Relaxed crystal structures

NaHg2ScO4 (C2/m), relaxed in r2SCAN:
{"group": "C2/m", "cell": {"a": 12.693, "b": 3.342, "c": 5.924, "beta": 110.04}, "sites": [["Sc", "2a", 0, 0, 0], ["Na", "2d", 0, 0.5, 0.5], ["Hg", "4i", 0.2484, 0, 0.7678], ["O", "4i", 0.0954, 0, 0.779], ["O", "4i", 0.5921, 0, 0.2141]]}

LiHg2ScO4 (C2/m), relaxed in r2SCAN:
{"group": "C2/m", "cell": {"a": 12.652, "b": 3.263, "c": 5.616, "beta": 112.09}, "sites": [["Sc", "2a", 0, 0, 0], ["Li", "2d", 0, 0.5, 0.5], ["Hg", "4i", 0.2413, 0, 0.75], ["O", "4i", 0.0866, 0, 0.7532], ["O", "4i", 0.5973, 0, 0.2323]]}

KHg2ScO4 (C2/m), relaxed in r2SCAN:
{"group": "C2/m", "cell": {"a": 12.622, "b": 3.379, "c": 6.732, "beta": 101.91}, "sites": [["Sc", "2a", 0, 0, 0], ["K", "2d", 0, 0.5, 0.5], ["Hg", "4i", 0.2558, 0, 0.8029], ["O", "4i", 0.0997, 0, 0.7893], ["O", "4i", 0.5846, 0, 0.1672]]}

Hg4Sc2O5 (C2/m), relaxed in r2SCAN:
{"group": "C2/m", "cell": {"a": 12.978, "b": 3.284, "c": 8.882, "beta": 105.69}, "sites": [["Sc", "4i", 0.1303, 0, 0.9261], ["Hg", "4i", 0.638, 0, 0.2697], ["Hg", "4i", 0.378, 0, 0.4478], ["O", "2a", 0, 0, 0], ["O", "4i", 0.699, 0, 0.0776], ["O", "4i", 0.4065, 0, 0.2325]]}

NaHg2ScO4 (P2/m), relaxed in r2SCAN:
{"group": "P2/m", "cell": {"a": 5.911, "b": 3.341, "c": 6.05, "beta": 98.59}, "sites": [["Sc", "1a", 0, 0, 0], ["Na", "1e", 0.5, 0.5, 0], ["Hg", "1g", 0.5, 0, 0.5], ["Hg", "1f", 0, 0.5, 0.5], ["O", "2m", 0.3141, 0, 0.2017], ["O", "2n", 0.8767, 0.5, 0.1768]]}

NaTl4ScO4 (I-4), relaxed in r2SCAN:
{"group": "I-4", "cell": {"a": 8.44, "c": 5.94}, "sites": [["Sc", "2a", 0, 0, 0], ["Na", "2b", 0, 0, 0.5], ["Tl", "8g", 0.3508, 0.1402, 0.9924], ["O", "8g", 0.183, 0.9438, 0.1907]]}
